Relaxed structures from a DFT study of the fcc Cu(111) / 45.2 O atoms per nm² / fcc Cu(111) junction

They can include metastable forms and reference structures, such as a clean host or a free molecule. Learned potentials proposed many of the starting structures, and made any amorphous part.

One of the parted halves (Cu53O5), relaxed in r2SCAN with the first 24 atoms held:
58
Lattice="8.7589 0 0 -4.3794 7.5854 0 0 0 42" pbc="T T F"
Cu 0.729 1.205 31.292
Cu 5.108 1.205 31.292
Cu 2.919 2.469 31.292
Cu 7.298 2.469 31.292
Cu 0.729 3.733 31.292
Cu 5.108 3.733 31.292
Cu -1.461 4.998 31.292
Cu 2.919 4.998 31.292
Cu 0.729 6.262 31.292
Cu 5.108 6.262 31.292
Cu -1.461 7.526 31.292
Cu 2.919 7.526 31.292
Cu 3.649 1.205 33.356
Cu 8.028 1.205 33.356
Cu 1.459 2.469 33.356
Cu 5.838 2.469 33.356
Cu -0.731 3.733 33.356
Cu 3.649 3.733 33.356
Cu 1.459 4.998 33.356
Cu 5.838 4.998 33.356
Cu -0.731 6.262 33.356
Cu 3.649 6.262 33.356
Cu -2.921 7.526 33.356
Cu 1.459 7.526 33.356
O 4.165 2.184 24.366
O -2.192 4.823 24.451
Cu 5.382 3.473 24.793
Cu -0.56 4.278 25.023
Cu 4.584 0.614 25.148
Cu 2.653 2.886 25.055
Cu -3.185 6.163 25.162
O 1.075 3.64 25.603
O 0.609 6.545 25.796
O -4.293 7.459 25.841
Cu 1.505 5.032 27.021
Cu 8.007 1.188 27.095
Cu 5.814 2.438 27.147
Cu -0.822 6.25 27.098
Cu 3.669 6.228 27.145
Cu 1.417 2.483 27.209
Cu 3.684 3.74 27.197
Cu 5.837 4.927 27.231
Cu -2.889 7.58 27.216
Cu 1.472 7.554 27.216
Cu 3.601 1.261 27.259
Cu -0.82 3.667 27.309
Cu 2.172 1.22 29.246
Cu 6.57 1.203 29.203
Cu 2.164 3.754 29.207
Cu -0.002 5.008 29.212
Cu 4.355 5.003 29.239
Cu 2.185 6.24 29.192
Cu -2.177 6.264 29.217
Cu -0.01 7.524 29.247
Cu -0.016 2.447 29.252
Cu 4.376 2.476 29.26
Cu 6.544 3.733 29.277
Cu 4.364 7.522 29.253

One of the parted halves (Cu80O22, net moment 4.6 μB), relaxed in r2SCAN with the first 24 atoms held:
102
Lattice="8.7589 0 0 -4.3794 7.5854 0 0 0 42" pbc="T T F"
Cu 2.92 0 6.5
Cu 7.299 0 6.5
Cu 0.73 1.264 6.5
Cu 5.109 1.264 6.5
Cu -1.46 2.528 6.5
Cu 2.92 2.528 6.5
Cu 0.73 3.793 6.5
Cu 5.109 3.793 6.5
Cu -1.46 5.057 6.5
Cu 2.92 5.057 6.5
Cu -3.65 6.321 6.5
Cu 0.73 6.321 6.5
Cu 1.46 0 8.564
Cu 5.839 0 8.564
Cu -0.73 1.264 8.564
Cu 3.65 1.264 8.564
Cu 1.46 2.528 8.564
Cu 5.839 2.528 8.564
Cu -0.73 3.793 8.564
Cu 3.65 3.793 8.564
Cu -2.92 5.057 8.564
Cu 1.46 5.057 8.564
Cu -0.73 6.321 8.564
Cu 3.65 6.321 8.564
Cu 2.191 1.283 10.576
Cu 6.601 1.273 10.606
Cu 4.364 2.542 10.616
Cu 2.188 3.803 10.633
Cu 0.003 5.045 10.637
Cu 4.387 5.055 10.634
Cu -2.189 6.292 10.6
Cu 2.208 6.331 10.615
Cu -4.353 7.57 10.641
Cu 0.021 7.578 10.562
Cu 0.002 2.547 10.681
Cu -2.178 3.773 10.669
Cu 2.906 0.075 12.514
Cu 5.083 1.278 12.547
Cu 0.779 6.37 12.608
Cu 7.361 0.012 12.676
Cu 0.792 1.24 12.671
Cu 2.906 2.523 12.731
Cu 5.046 3.721 12.668
Cu -1.434 5.019 12.709
Cu 2.951 5.087 12.656
Cu -3.659 6.37 12.73
Cu -1.367 2.527 12.833
Cu 0.735 3.734 12.788
O -0.738 6.533 13.889
O 6.327 1.21 14.083
O 5.718 4.907 14.081
O 1.527 5.081 14.13
Cu 0.381 2.261 14.794
Cu 2.498 0.061 14.914
Cu 4.956 1.998 15.038
Cu 2.617 3.883 14.965
Cu -1.925 4.011 15.252
Cu 4.669 5.725 15.328
Cu 7.044 0.124 15.361
Cu 0.518 5.852 15.528
O 1.413 1.124 15.949
O 3.706 2.877 16.042
O -0.729 3.074 16.278
O 3.551 6.583 16.507
O -0.735 6.849 16.512
Cu 2.475 2.062 17.287
Cu 4.743 3.849 17.296
Cu 6.935 2.112 17.401
Cu 0.201 0.171 17.512
Cu 0.274 3.984 17.533
Cu 4.793 0.162 17.577
Cu 2.367 5.698 17.614
Cu -1.821 5.848 17.574
O 1.22 1.335 18.529
O 5.779 4.801 18.54
O 5.875 1.21 18.621
O 3.509 2.931 18.675
O 1.355 4.749 18.829
Cu 7.002 0.091 19.573
Cu 2.224 0.236 19.571
Cu 0.077 5.829 19.618
Cu 4.679 5.802 19.636
Cu -1.866 3.912 19.734
Cu 0.192 2.105 19.812
Cu 4.876 2.154 19.936
Cu 2.566 3.837 20.107
O -1.166 6.74 20.603
O 3.523 6.62 20.794
O -0.853 3 20.995
O 4.032 3.139 21.303
Cu 4.454 0.038 21.634
Cu 0.342 0.158 21.65
Cu 6.845 1.676 21.734
O 1.662 4.365 21.709
Cu 2.851 1.929 22.043
Cu 5.493 4.042 22.005
Cu 1.915 6.145 22.028
Cu -0.135 4.496 22.085
O 5.976 0.334 22.578
O 1.663 0.77 22.747
Cu -2.142 6.61 22.725
O -1.825 4.837 22.8
